Relaxed structures from a DFT study of O on C's site next to P on Si's site in SiC (P63mc)

They can include metastable forms and reference structures, such as a clean host or a free molecule. Learned potentials proposed many of the starting structures, and made any amorphous part.

A periodic cell (C199OPSi199, charge +2, net moment 1 μB), relaxed in DD-r2SCAN (15.1% exact exchange):
400
Lattice="15.3472 0 0 -7.6736 13.2911 0 0 0 20.0951" pbc="T T T"
Si 6.137 0 -0.001
Si 9.207 0 0
Si 7.672 2.659 -0.002
Si 10.742 2.659 -0.001
Si -3.07 5.317 0
Si 0 5.317 0
Si 3.07 5.316 -0.001
Si 9.207 5.318 -0.002
Si -4.605 7.976 -0.001
Si -1.535 7.976 0.003
Si 1.535 7.974 0.001
Si 4.604 7.974 -0.001
Si -3.07 10.633 0
Si -0.001 10.632 0.003
Si 3.069 10.633 0
C 3.066 0.002 1.885
C 6.135 0.001 1.887
C 9.204 0.001 1.885
C 12.274 0.002 1.883
C 15.343 0.002 1.881
C 1.532 2.661 1.882
C 4.602 2.659 1.884
C 7.67 2.659 1.885
C 10.74 2.66 1.884
C 13.809 2.661 1.883
C -3.073 5.319 1.885
C -0.003 5.32 1.885
C 3.068 5.318 1.884
C 6.137 5.317 1.884
C 9.206 5.319 1.885
C -4.607 7.978 1.887
C -1.538 7.979 1.891
C 1.532 7.976 1.887
C 4.603 7.975 1.884
C 7.672 7.976 1.884
C -3.074 10.636 1.888
C -0.006 10.634 1.891
C 3.065 10.634 1.885
C 6.135 10.634 1.882
C 9.205 10.635 1.885
Si -0.005 1.776 2.506
Si 3.066 1.776 2.506
Si 6.136 1.773 2.511
Si 9.206 1.774 2.51
Si 12.274 1.774 2.509
Si -1.538 4.433 2.509
Si 1.532 4.434 2.508
Si 4.602 4.432 2.509
Si 7.672 4.432 2.51
Si 10.74 4.432 2.51
Si -3.072 7.09 2.512
Si -0.003 7.092 2.512
Si 3.068 7.09 2.51
Si 6.137 7.089 2.509
Si 9.206 7.09 2.511
Si -4.608 9.749 2.51
Si 1.531 9.748 2.512
Si 4.6 9.747 2.508
Si 7.668 9.748 2.506
Si -1.542 9.751 2.517
Si -6.145 12.409 2.504
Si -3.074 12.408 2.51
Si -0.003 12.407 2.512
Si 3.066 12.406 2.509
Si 6.134 12.407 2.506
C -0.006 1.778 4.399
C 3.063 1.779 4.402
C 6.135 1.771 4.407
C 9.204 1.773 4.403
C 12.273 1.775 4.401
C -1.539 4.435 4.402
C 1.53 4.437 4.401
C 4.602 4.432 4.403
C 7.671 4.432 4.404
C 10.74 4.433 4.403
C -3.073 7.093 4.407
C -0.007 7.095 4.407
C 3.066 7.091 4.403
C 6.136 7.09 4.403
C 9.207 7.093 4.407
C 1.526 9.749 4.407
C 4.596 9.748 4.401
C 7.665 9.749 4.402
C -4.614 9.752 4.411
C -1.551 9.756 4.423
C -6.148 12.41 4.4
C -3.079 12.41 4.411
C -0.006 12.406 4.407
C 3.063 12.406 4.402
C 6.131 12.408 4.399
Si 3.057 0.011 5.004
Si 6.137 0.001 5.021
Si 9.205 0.003 5.02
Si 12.27 0.004 5.018
Si 15.334 0.008 5.012
Si 1.526 2.667 5.014
Si 4.601 2.662 5.018
Si 7.672 2.66 5.02
Si 10.739 2.661 5.02
Si 13.805 2.663 5.018
Si -0.005 5.321 5.019
Si 3.066 5.319 5.019
Si 6.137 5.318 5.02
Si 9.206 5.317 5.02
Si 12.274 5.318 5.02
Si -4.606 7.976 5.021
Si -1.541 7.978 5.025
Si 1.532 7.976 5.021
Si 4.6 7.976 5.019
Si 7.669 7.976 5.018
Si -3.089 10.644 5.027
Si -0.006 10.637 5.025
Si 3.063 10.635 5.019
Si 6.126 10.636 5.014
Si 9.192 10.638 5.004
C 3.049 0.017 6.909
C 9.201 0 6.909
C 12.267 0.004 6.905
C 15.331 0.009 6.903
C 1.525 2.671 6.902
C 4.598 2.657 6.908
C 7.669 2.657 6.909
C 10.737 2.662 6.907
C 13.804 2.666 6.905
C -3.073 5.323 6.909
C -0.005 5.325 6.906
C 3.068 5.318 6.906
C 6.138 5.317 6.908
C 9.207 5.321 6.909
C -4.602 7.984 6.92
C -1.542 7.986 6.92
C 1.533 7.976 6.909
C 4.602 7.975 6.906
C 7.672 7.98 6.908
C -0.013 10.634 6.92
C 3.059 10.633 6.906
C 6.123 10.635 6.902
C 9.183 10.642 6.91
C -1.542 13.284 6.92
C -3.114 10.659 6.972
Si 1.504 0.912 7.521
Si 4.6 0.889 7.521
Si 7.672 0.887 7.534
Si 10.735 0.891 7.534
Si 13.794 0.897 7.53
Si 3.064 3.549 7.53
Si 6.137 3.545 7.531
Si 9.205 3.546 7.534
Si 12.27 3.549 7.534
Si -0.012 3.555 7.531
Si -1.538 6.204 7.534
Si 1.534 6.203 7.534
Si 4.603 6.203 7.533
Si 7.672 6.204 7.531
Si 10.741 6.203 7.534
Si -3.071 8.868 7.534
Si 0.005 8.858 7.538
Si 3.069 8.861 7.534
Si 6.132 8.864 7.53
Si 9.204 8.863 7.521
Si -1.542 11.516 7.534
Si 1.532 11.521 7.534
Si 4.589 11.524 7.531
Si 7.636 11.533 7.521
Si -4.673 11.559 7.463
O -4.963 11.726 9.264
C 4.578 0.836 9.414
C 1.498 0.914 9.416
C 7.659 0.871 9.427
C 10.732 0.89 9.425
C 13.793 0.897 9.422
C 3.066 3.538 9.423
C 6.133 3.533 9.423
C 9.203 3.547 9.425
C -0.011 3.552 9.423
C 12.268 3.552 9.425
C -1.532 6.196 9.427
C 1.54 6.196 9.426
C 4.608 6.2 9.424
C 7.681 6.213 9.423
C 10.749 6.223 9.427
C 0.019 8.85 9.433
C 3.078 8.859 9.426
C 6.143 8.867 9.423
C 9.238 8.909 9.414
C 1.542 11.52 9.427
C 4.592 11.525 9.423
C 7.632 11.537 9.416
C -3.025 8.869 9.461
C -1.52 11.476 9.461
Si 12.264 0.005 10.048
Si 15.312 0.02 10.049
Si 3.006 0.078 10.03
Si 1.519 2.683 10.048
Si 4.596 2.655 10.046
Si 7.671 2.656 10.049
Si 10.737 2.662 10.049
Si 13.801 2.668 10.048
Si 3.076 5.314 10.048
Si 6.14 5.316 10.047
Si 9.209 5.32 10.049
Si 4.61 7.97 10.048
Si 7.672 7.984 10.046
Si 6.109 10.634 10.048
Si 9.109 10.649 10.03
Si 6.134 0 10.066
Si 9.208 0 10.053
Si -3.07 5.317 10.053
Si 0.007 5.313 10.051
Si -1.477 7.936 10.072
Si -4.607 7.979 10.066
Si 1.558 7.961 10.053
Si 0.062 10.602 10.072
Si 3.076 10.629 10.051
P -2.832 10.496 10.156
C 12.276 0.001 11.93
C 15.342 0.003 11.926
C 4.606 2.647 11.923
C -1.536 2.659 11.93
C 1.535 2.653 11.927
C 7.676 2.654 11.93
C 10.743 2.658 11.931
C -3.066 5.316 11.933
C 0.007 5.309 11.933
C 3.076 5.31 11.93
C 6.145 5.313 11.928
C 9.213 5.317 11.93
C -4.595 7.973 11.932
C -1.515 7.96 11.943
C 1.547 7.967 11.936
C 4.613 7.972 11.93
C 7.685 7.979 11.923
C -3.018 10.603 11.922
C 0.022 10.623 11.943
C 3.08 10.63 11.933
C 6.144 10.635 11.927
C -6.109 10.653 11.884
C -4.607 13.255 11.884
C -1.529 13.284 11.932
C 1.537 13.288 11.933
Si 3.07 1.771 12.549
Si 7.675 9.747 12.549
Si -0.005 1.776 12.563
Si 6.145 1.774 12.564
Si 9.212 1.771 12.565
Si 12.277 1.773 12.563
Si -1.531 4.428 12.566
Si 1.542 4.426 12.565
Si 4.609 4.427 12.56
Si 7.678 4.428 12.562
Si 10.746 4.428 12.565
Si -3.058 7.078 12.571
Si 0.022 7.072 12.575
Si 3.082 7.081 12.565
Si 6.144 7.086 12.56
Si 9.21 7.082 12.564
Si -4.603 9.731 12.551
Si -1.472 9.711 12.598
Si 1.561 9.736 12.575
Si 4.612 9.742 12.565
Si -6.15 12.412 12.557
Si -3.056 12.412 12.551
Si 0.015 12.401 12.571
Si 3.074 12.403 12.566
Si 6.133 12.407 12.563
C 0.001 1.771 14.447
C 3.073 1.76 14.434
C 6.142 1.767 14.447
C 4.609 4.424 14.446
C 7.678 4.428 14.448
C 6.146 7.087 14.446
C 9.215 7.088 14.447
C -4.594 9.75 14.43
C 7.686 9.75 14.434
C -6.137 12.404 14.437
C -3.067 12.394 14.43
C 6.141 12.405 14.447
C 9.211 1.77 14.451
C 12.279 1.771 14.45
C -1.531 4.429 14.452
C 1.541 4.425 14.45
C 10.747 4.429 14.451
C -3.063 7.087 14.452
C 0.01 7.083 14.457
C 3.078 7.084 14.452
C -1.522 9.739 14.464
C 1.545 9.742 14.457
C 4.612 9.744 14.45
C 0.005 12.4 14.452
C 3.073 12.402 14.452
Si -0.001 0.001 15.071
Si 9.214 -0.001 15.077
Si 12.279 0 15.075
Si -1.534 2.657 15.075
Si 1.537 2.653 15.07
Si 4.608 2.654 15.069
Si 7.678 2.656 15.074
Si 10.746 2.657 15.075
Si -3.066 5.312 15.077
Si 0.006 5.31 15.078
Si 3.075 5.312 15.074
Si 6.144 5.314 15.072
Si 9.212 5.313 15.074
Si -4.598 7.971 15.071
Si -1.526 7.963 15.085
Si 1.545 7.969 15.081
Si 4.611 7.972 15.074
Si 7.679 7.974 15.069
Si -6.133 10.634 15.068
Si -3.061 10.628 15.073
Si 0.015 10.631 15.085
Si 3.078 10.631 15.078
Si 6.144 10.634 15.07
Si -4.603 13.286 15.068
Si -1.529 13.288 15.071
C -6.134 10.632 16.947
C -4.601 13.287 16.947
C 12.28 -0.001 16.955
C -1.533 2.657 16.955
C 1.538 2.655 16.951
C 4.605 2.655 16.95
C 7.674 2.657 16.954
C 10.744 2.658 16.956
C -3.067 5.316 16.957
C 0.003 5.314 16.958
C 3.072 5.314 16.955
C 6.141 5.315 16.953
C 9.21 5.317 16.954
C -4.601 7.977 16.951
C -1.531 7.972 16.961
C 1.539 7.972 16.96
C 4.608 7.973 16.955
C 7.677 7.976 16.95
C -3.066 10.631 16.951
C 0.004 10.631 16.961
C 3.073 10.632 16.958
C 6.144 10.631 16.951
C -7.671 13.289 16.951
C -1.535 13.287 16.951
C 1.536 13.289 16.957
Si 1.537 0.885 17.581
Si 4.606 0.885 17.582
Si 7.675 0.885 17.584
Si 10.744 0.886 17.586
Si 13.814 0.886 17.584
Si 0.002 3.542 17.585
Si 3.071 3.543 17.583
Si 6.14 3.543 17.582
Si 9.209 3.544 17.585
Si 12.279 3.543 17.586
Si -1.532 6.199 17.589
Si 1.538 6.2 17.587
Si 4.606 6.201 17.585
Si 7.675 6.202 17.582
Si 10.745 6.202 17.584
Si -3.067 8.859 17.586
Si 0.005 8.858 17.59
Si 3.073 8.859 17.587
Si 6.141 8.86 17.583
Si 9.21 8.86 17.582
Si -4.602 11.518 17.582
Si -1.532 11.517 17.586
Si 1.539 11.518 17.589
Si 4.607 11.518 17.584
Si 7.676 11.518 17.581
C 1.535 0.886 19.471
C 4.603 0.885 19.472
C 7.672 0.885 19.474
C 10.742 0.886 19.474
C 13.812 0.886 19.472
C 0 3.544 19.473
C 3.07 3.544 19.472
C 6.138 3.544 19.472
C 9.207 3.545 19.474
C 12.277 3.545 19.474
C -1.535 6.204 19.478
C 1.535 6.202 19.476
C 4.604 6.202 19.473
C 7.673 6.204 19.472
C 10.743 6.205 19.474
C -3.07 8.862 19.475
C 0 8.861 19.478
C 3.07 8.861 19.476
C 6.139 8.861 19.472
C 9.208 8.862 19.472
C -4.604 11.519 19.472
C -1.536 11.519 19.475
C 1.534 11.519 19.478
C 4.604 11.519 19.473
C 7.674 11.519 19.471
Si -0.001 0.001 20.091
Si 3.069 0.001 20.092
Si 12.277 0.001 20.093
Si -1.536 2.659 20.093
Si 1.534 2.659 20.092
Si 4.604 2.659 20.093
Si 6.138 5.317 20.093
Si 7.673 7.975 20.093
Si -6.14 10.633 20.092
Si 6.138 10.633 20.092

A periodic cell (C199OPSi199, charge +1), relaxed in DD-r2SCAN (15.1% exact exchange):
400
Lattice="15.3472 0 0 -7.6736 13.2911 0 0 0 20.0951" pbc="T T T"
Si 6.137 0 0
Si 9.207 0.001 0.001
Si 7.672 2.659 -0.002
Si 10.741 2.659 -0.001
Si -3.071 5.318 0.001
Si 0 5.317 0.001
Si 3.07 5.316 -0.002
Si 9.207 5.318 -0.002
Si -4.605 7.976 0
Si -1.535 7.976 0.004
Si 1.535 7.975 0.002
Si 4.604 7.975 -0.002
Si -3.071 10.634 0.001
Si -0.002 10.633 0.004
Si 3.069 10.633 0.001
C 3.065 0.003 1.884
C 6.134 0.001 1.887
C 9.203 0.002 1.886
C 12.273 0.002 1.883
C 15.342 0.003 1.88
C 1.53 2.662 1.881
C 4.602 2.66 1.882
C 7.67 2.66 1.884
C 10.739 2.661 1.884
C 13.808 2.662 1.883
C -0.004 5.321 1.885
C 3.067 5.318 1.883
C 6.137 5.318 1.883
C 9.205 5.319 1.884
C 12.274 5.32 1.886
C -4.607 7.979 1.887
C -1.54 7.981 1.892
C 1.531 7.977 1.887
C 4.601 7.976 1.883
C 7.671 7.976 1.882
C -3.075 10.636 1.888
C -0.008 10.634 1.892
C 3.064 10.634 1.885
C 6.134 10.635 1.881
C 9.204 10.635 1.884
Si -0.005 1.776 2.507
Si 3.065 1.778 2.505
Si 6.135 1.774 2.512
Si 9.204 1.774 2.512
Si 12.273 1.775 2.51
Si -1.539 4.434 2.511
Si 1.531 4.435 2.509
Si 4.602 4.433 2.509
Si 7.671 4.432 2.511
Si 10.739 4.433 2.512
Si -3.073 7.092 2.515
Si -0.005 7.093 2.515
Si 3.066 7.091 2.511
Si 6.136 7.09 2.509
Si 9.205 7.091 2.512
Si 1.529 9.749 2.515
Si 4.598 9.748 2.509
Si 7.666 9.748 2.505
Si -4.609 9.75 2.513
Si -1.545 9.753 2.523
Si -6.146 12.409 2.504
Si -3.075 12.407 2.513
Si -0.005 12.407 2.515
Si 3.064 12.407 2.511
Si 6.133 12.408 2.507
C -0.008 1.779 4.399
C 3.061 1.783 4.397
C 6.133 1.772 4.406
C 9.203 1.774 4.403
C 12.271 1.776 4.402
C -1.54 4.436 4.403
C 1.528 4.439 4.4
C 4.6 4.434 4.402
C 7.67 4.432 4.403
C 10.739 4.434 4.403
C -3.075 7.094 4.408
C -0.009 7.097 4.407
C 3.064 7.092 4.403
C 6.134 7.09 4.402
C 9.205 7.094 4.406
C 4.593 9.748 4.4
C 7.66 9.749 4.397
C -4.615 9.754 4.411
C -1.555 9.759 4.427
C 1.523 9.75 4.407
C -6.15 12.412 4.397
C -3.081 12.411 4.411
C -0.008 12.407 4.408
C 3.061 12.407 4.403
C 6.129 12.409 4.399
Si 3.055 0.016 5.002
Si 6.134 0.001 5.026
Si 9.202 0.002 5.024
Si 12.268 0.004 5.02
Si 15.334 0.008 5.015
Si 1.524 2.67 5.015
Si 4.599 2.663 5.018
Si 7.67 2.66 5.022
Si 10.737 2.662 5.022
Si 13.804 2.665 5.02
Si -0.007 5.324 5.022
Si 3.065 5.321 5.02
Si 6.136 5.318 5.021
Si 9.205 5.319 5.022
Si 12.273 5.321 5.024
Si -4.607 7.978 5.026
Si -1.544 7.981 5.033
Si 1.529 7.978 5.025
Si 4.598 7.977 5.02
Si 7.667 7.977 5.018
Si -3.093 10.647 5.043
Si -0.01 10.638 5.033
Si 3.059 10.635 5.022
Si 6.124 10.636 5.015
Si 9.187 10.637 5.002
C 3.045 0.028 6.894
C 9.199 0 6.91
C 12.265 0.004 6.906
C 15.329 0.01 6.903
C 1.521 2.676 6.9
C 4.597 2.659 6.906
C 7.668 2.658 6.908
C 10.736 2.663 6.908
C 13.802 2.667 6.906
C -3.074 5.324 6.91
C -0.007 5.328 6.907
C 3.066 5.319 6.906
C 6.137 5.318 6.908
C 9.206 5.322 6.908
C -4.603 7.985 6.918
C -1.545 7.989 6.922
C 1.531 7.977 6.91
C 4.6 7.976 6.906
C 7.669 7.981 6.906
C -0.018 10.635 6.922
C 3.056 10.633 6.907
C 6.117 10.636 6.9
C 9.172 10.64 6.894
C -1.543 13.285 6.918
C -3.124 10.665 6.982
Si 1.503 0.916 7.524
Si 4.598 0.887 7.518
Si 7.668 0.886 7.537
Si 10.732 0.891 7.536
Si 13.793 0.898 7.532
Si 3.062 3.55 7.531
Si 6.135 3.545 7.532
Si 9.203 3.548 7.535
Si -0.013 3.559 7.533
Si 12.268 3.552 7.536
Si -1.539 6.209 7.542
Si 1.532 6.205 7.537
Si 4.602 6.204 7.534
Si 7.672 6.206 7.532
Si 10.74 6.208 7.537
Si 0.001 8.861 7.546
Si 3.066 8.862 7.537
Si 6.131 8.865 7.531
Si 9.204 8.866 7.518
Si 1.527 11.52 7.542
Si 4.585 11.523 7.533
Si 7.632 11.532 7.524
Si -4.693 11.57 7.463
Si -3.074 8.871 7.563
Si -1.546 11.518 7.563
O -5.136 11.826 9.164
C 4.574 0.831 9.408
C 1.489 0.935 9.418
C 7.658 0.872 9.428
C 10.729 0.891 9.426
C 13.787 0.901 9.422
C 3.066 3.54 9.423
C 6.132 3.532 9.423
C 9.201 3.549 9.426
C -0.014 3.557 9.423
C 12.266 3.554 9.426
C -1.528 6.196 9.431
C 1.541 6.196 9.428
C 4.608 6.2 9.424
C 7.681 6.215 9.423
C 10.747 6.223 9.428
C 0.022 8.848 9.436
C 3.078 8.858 9.428
C 6.141 8.866 9.423
C 9.241 8.914 9.408
C 1.544 11.516 9.431
C 4.586 11.525 9.423
C 7.608 11.534 9.418
C -3.008 8.853 9.471
C -1.498 11.47 9.471
Si 12.261 0.005 10.047
Si 15.309 0.022 10.044
Si 2.997 0.065 10.014
Si 4.594 2.646 10.042
Si 1.514 2.689 10.048
Si 7.669 2.652 10.048
Si 10.736 2.663 10.049
Si 13.799 2.67 10.047
Si 3.076 5.313 10.047
Si 6.141 5.316 10.045
Si 9.211 5.323 10.048
Si 4.61 7.971 10.047
Si 7.679 7.99 10.042
Si 6.102 10.635 10.048
Si 9.116 10.664 10.014
Si -3.068 5.323 10.051
Si 0.003 5.317 10.051
Si -4.587 7.991 10.058
Si -1.493 7.951 10.071
Si 1.553 7.964 10.054
P -2.975 10.578 10.127
Si 0.041 10.608 10.071
Si 3.071 10.63 10.051
Si -1.541 13.268 10.058
Si 1.53 13.287 10.051
C 12.275 0.001 11.93
C 15.341 0.004 11.925
C 4.607 2.644 11.921
C -1.537 2.66 11.93
C 1.536 2.654 11.928
C 7.675 2.653 11.93
C 10.742 2.659 11.932
C -3.066 5.317 11.934
C 0.01 5.308 11.935
C 3.077 5.309 11.93
C 6.146 5.313 11.927
C 9.213 5.318 11.93
C -4.593 7.977 11.931
C -1.509 7.957 11.948
C 1.55 7.966 11.938
C 4.615 7.972 11.93
C 7.687 7.98 11.921
C 0.028 10.619 11.948
C 3.082 10.629 11.935
C 6.143 10.634 11.928
C -6.105 10.656 11.877
C -4.607 13.25 11.877
C -1.532 13.28 11.931
C 1.536 13.288 11.934
C -2.99 10.587 11.958
Si 3.071 1.762 12.541
Si -4.582 9.744 12.548
Si 7.683 9.751 12.541
Si -3.056 12.387 12.548
Si -0.004 1.775 12.56
Si 6.144 1.765 12.56
Si 9.211 1.769 12.562
Si 12.276 1.773 12.561
Si -1.53 4.43 12.564
Si 1.543 4.425 12.565
Si 4.61 4.424 12.557
Si 7.679 4.427 12.559
Si 10.747 4.43 12.562
Si -3.055 7.085 12.567
Si 0.021 7.074 12.573
Si 3.083 7.081 12.564
Si 6.148 7.087 12.557
Si 9.217 7.088 12.56
Si -1.48 9.715 12.598
Si 1.558 9.737 12.573
Si 4.613 9.742 12.565
Si -6.147 12.41 12.551
Si 0.011 12.394 12.567
Si 3.072 12.402 12.564
Si 6.134 12.407 12.56
C 0.001 1.77 14.447
C 3.074 1.757 14.432
C 6.143 1.766 14.446
C 12.28 1.771 14.45
C 4.61 4.423 14.445
C 7.679 4.427 14.448
C 6.148 7.087 14.445
C 9.216 7.088 14.446
C -4.593 9.749 14.435
C 7.688 9.751 14.432
C -6.136 12.403 14.436
C -3.066 12.395 14.435
C 6.141 12.405 14.447
C 9.211 1.769 14.451
C -1.53 4.429 14.452
C 1.542 4.424 14.451
C 10.747 4.429 14.451
C -3.061 7.088 14.454
C 0.013 7.08 14.46
C 3.08 7.083 14.452
C -1.512 9.734 14.474
C 1.548 9.74 14.46
C 4.613 9.744 14.451
C 0.005 12.398 14.454
C 3.073 12.402 14.452
Si 0.001 0 15.068
Si 12.279 0 15.072
Si -1.533 2.657 15.072
Si 1.539 2.652 15.066
Si 4.608 2.651 15.065
Si 7.678 2.655 15.071
Si 10.745 2.657 15.073
Si -3.065 5.314 15.075
Si 0.007 5.31 15.077
Si 3.076 5.311 15.073
Si 6.145 5.313 15.069
Si 9.213 5.315 15.071
Si -4.597 7.973 15.068
Si -1.522 7.964 15.086
Si 1.546 7.968 15.08
Si 4.612 7.971 15.073
Si 7.682 7.975 15.065
Si -6.129 10.633 15.065
Si -3.056 10.625 15.071
Si 0.016 10.627 15.086
Si 3.079 10.63 15.077
Si 6.147 10.633 15.066
Si -4.6 13.283 15.065
Si -1.53 13.285 15.069
Si 1.539 13.288 15.075
C 4.605 2.654 16.949
C 7.677 7.976 16.949
C -6.134 10.632 16.948
C -4.601 13.287 16.948
C 12.28 -0.001 16.955
C -1.533 2.657 16.955
C 1.539 2.654 16.95
C 7.675 2.656 16.954
C 10.744 2.657 16.956
C -3.067 5.316 16.957
C 0.004 5.313 16.959
C 3.073 5.314 16.955
C 6.141 5.315 16.952
C 9.211 5.316 16.954
C -4.6 7.976 16.952
C -1.53 7.969 16.965
C 1.54 7.972 16.961
C 4.609 7.973 16.955
C -3.065 10.63 16.953
C 0.007 10.631 16.965
C 3.074 10.632 16.959
C 6.145 10.632 16.95
C -7.671 13.289 16.95
C -1.534 13.287 16.952
C 1.537 13.289 16.957
Si 1.537 0.884 17.58
Si 4.606 0.884 17.581
Si 7.675 0.884 17.583
Si 10.744 0.886 17.585
Si 13.814 0.885 17.582
Si 0.003 3.541 17.583
Si 3.072 3.542 17.581
Si 6.14 3.543 17.58
Si 9.209 3.544 17.583
Si 12.279 3.543 17.585
Si -1.532 6.199 17.59
Si 1.538 6.2 17.587
Si 4.607 6.201 17.583
Si 7.675 6.203 17.58
Si 10.745 6.203 17.583
Si -3.065 8.858 17.586
Si 0.005 8.858 17.591
Si 3.074 8.859 17.587
Si 6.142 8.86 17.581
Si 9.211 8.861 17.581
Si -4.6 11.517 17.581
Si -1.531 11.517 17.586
Si 1.539 11.518 17.59
Si 4.608 11.518 17.583
Si 7.677 11.518 17.58
C 1.535 0.886 19.47
C 4.603 0.886 19.471
C 7.672 0.886 19.474
C 10.741 0.887 19.475
C 13.812 0.887 19.472
C 0 3.544 19.473
C 3.069 3.544 19.472
C 6.138 3.544 19.471
C 9.207 3.545 19.474
C 12.276 3.545 19.474
C -1.535 6.203 19.479
C 1.535 6.202 19.476
C 4.604 6.203 19.473
C 7.673 6.204 19.471
C 10.742 6.205 19.474
C -3.07 8.862 19.476
C 0 8.861 19.48
C 3.07 8.861 19.476
C 6.139 8.861 19.472
C 9.208 8.862 19.471
C -4.604 11.519 19.472
C -1.536 11.519 19.476
C 1.534 11.519 19.479
C 4.604 11.519 19.473
C 7.674 11.519 19.47
Si -0.002 0.001 20.09
Si 3.069 0.001 20.092
Si 12.276 0.001 20.093
Si -1.536 2.659 20.093
Si 1.534 2.659 20.091
Si 4.604 2.659 20.092
Si 6.138 5.317 20.092
Si 7.673 7.975 20.092
Si -6.14 10.633 20.092
Si 6.138 10.633 20.091
